Relaxed structures: Sr2P

Films of Sr2P with (001) faces were cut to different thicknesses. Each has the bulk's composition, and bare surfaces. The in-plane lattice was held at the bulk's, and all atoms relaxed.

Sr2P (Fd-3m), relaxed in r2SCAN+D3(BJ):
{"group": "Fd-3m", "origin": 2, "cell": {"a": 12.56}, "sites": [["P", "16c", 0, 0, 0], ["Sr", "32e", 0.0113, 0.0113, 0.2387]]}

The (001) surface of Sr2P (Fd-3m), 6.2 Å film, relaxed in r2SCAN:
12
Lattice="8.9437 0 0 0 8.9437 0 0 0 16.3879" pbc="T T F"
Sr 4.472 2.53 6.605
Sr 4.472 6.413 6.605
Sr 0 2.525 6.74
P 2.282 4.472 6.669
P 6.662 4.472 6.669
Sr 0 6.419 6.74
Sr 1.947 4.472 9.648
Sr 6.997 4.472 9.648
P 0 2.19 9.719
P 0 6.753 9.719
Sr 1.941 0 9.783
Sr 7.002 0 9.783

The (001) surface of Sr2P (Fd-3m), 6.2 Å film, relaxed in PBEsol:
12
Lattice="8.8054 0 0 0 8.8054 0 0 0 16.3879" pbc="T T F"
Sr 4.403 2.468 6.654
P 2.246 4.403 6.69
P 6.559 4.403 6.69
Sr 4.403 6.338 6.654
Sr 0 2.466 6.756
Sr 0 6.339 6.756
Sr 1.936 4.403 9.632
Sr 6.869 4.403 9.632
Sr 1.935 0 9.734
Sr 6.87 0 9.734
P 0 2.156 9.698
P 0 6.649 9.698

The (001) surface of Sr2P (Fd-3m), 6.2 Å film, relaxed in r2SCAN+D3(BJ):
12
Lattice="8.8812 0 0 0 8.8812 0 0 0 16.3879" pbc="T T F"
Sr 4.441 2.492 6.592
Sr 4.441 6.389 6.592
Sr 0 2.492 6.742
P 2.267 4.441 6.669
P 6.614 4.441 6.669
Sr 0 6.389 6.742
Sr 1.949 4.441 9.646
Sr 6.933 4.441 9.646
P 0 2.174 9.719
P 0 6.707 9.719
Sr 1.948 0 9.796
Sr 6.933 0 9.796

The (001) surface of Sr2P (Fd-3m), 9.3 Å film, relaxed in r2SCAN:
18
Lattice="8.9437 0 0 0 8.9437 0 0 0 19.5011" pbc="T T F"
Sr 4.472 2.526 6.55
Sr 4.472 6.418 6.55
P 2.285 4.472 6.66
P 6.658 4.472 6.66
Sr 0 2.534 6.764
Sr 0 6.409 6.764
Sr 2.019 4.472 9.66
Sr 6.924 4.472 9.66
Sr 2.019 0 9.841
Sr 6.924 0 9.841
P 0 2.236 9.751
P 0 6.708 9.751
Sr 0 1.938 12.737
Sr 0 7.006 12.737
P 2.285 0 12.841
P 6.658 0 12.841
Sr 4.472 1.946 12.951
Sr 4.472 6.998 12.951

The (001) surface of Sr2P (Fd-3m), 9.3 Å film, relaxed in PBEsol:
18
Lattice="8.8054 0 0 0 8.8054 0 0 0 19.5011" pbc="T T F"
Sr 4.403 2.465 6.624
Sr 4.403 6.34 6.624
P 2.25 4.403 6.703
P 6.556 4.403 6.703
Sr 0 2.478 6.803
Sr 0 6.327 6.803
Sr 2.012 4.403 9.671
Sr 6.794 4.403 9.671
Sr 2.012 0 9.83
Sr 6.794 0 9.83
P 0 2.201 9.751
P 0 6.604 9.751
Sr 0 1.925 12.698
Sr 0 6.881 12.698
P 2.25 0 12.798
P 6.556 0 12.798
Sr 4.403 1.937 12.877
Sr 4.403 6.868 12.877

The (001) surface of Sr2P (Fd-3m), 9.3 Å film, relaxed in r2SCAN+D3(BJ):
18
Lattice="8.8812 0 0 0 8.8812 0 0 0 19.5011" pbc="T T F"
Sr 4.441 2.489 6.544
Sr 4.441 6.392 6.544
P 2.271 4.441 6.664
P 6.611 4.441 6.664
Sr 0 2.501 6.767
Sr 0 6.38 6.767
Sr 2.021 4.441 9.658
Sr 6.86 4.441 9.658
Sr 2.021 0 9.843
Sr 6.86 0 9.843
P 0 2.22 9.751
P 0 6.661 9.751
Sr 0 1.939 12.734
Sr 0 6.942 12.734
P 2.271 0 12.837
P 6.611 0 12.837
Sr 4.441 1.952 12.957
Sr 4.441 6.929 12.957

The (001) surface of Sr2P (Fd-3m), 12.5 Å film, relaxed in r2SCAN+D3(BJ):
24
Lattice="8.8812 0 0 0 8.8812 0 0 0 22.6142" pbc="T T F"
Sr 4.441 2.485 6.522
Sr 4.441 6.396 6.522
P 2.271 4.441 6.64
P 6.61 4.441 6.64
Sr 0 2.498 6.755
Sr 0 6.384 6.755
Sr 2.026 4.441 9.628
Sr 6.855 4.441 9.628
P 0 2.227 9.744
P 0 6.655 9.744
Sr 2.006 0 9.867
Sr 6.875 0 9.867
Sr 0 2.006 12.748
Sr 0 6.875 12.748
P 2.227 0 12.87
P 6.655 0 12.87
Sr 4.441 2.026 12.987
Sr 4.441 6.855 12.987
Sr 2.498 0 15.86
Sr 6.384 0 15.86
P 4.441 2.271 15.974
P 4.441 6.61 15.974
Sr 2.485 4.441 16.092
Sr 6.396 4.441 16.092
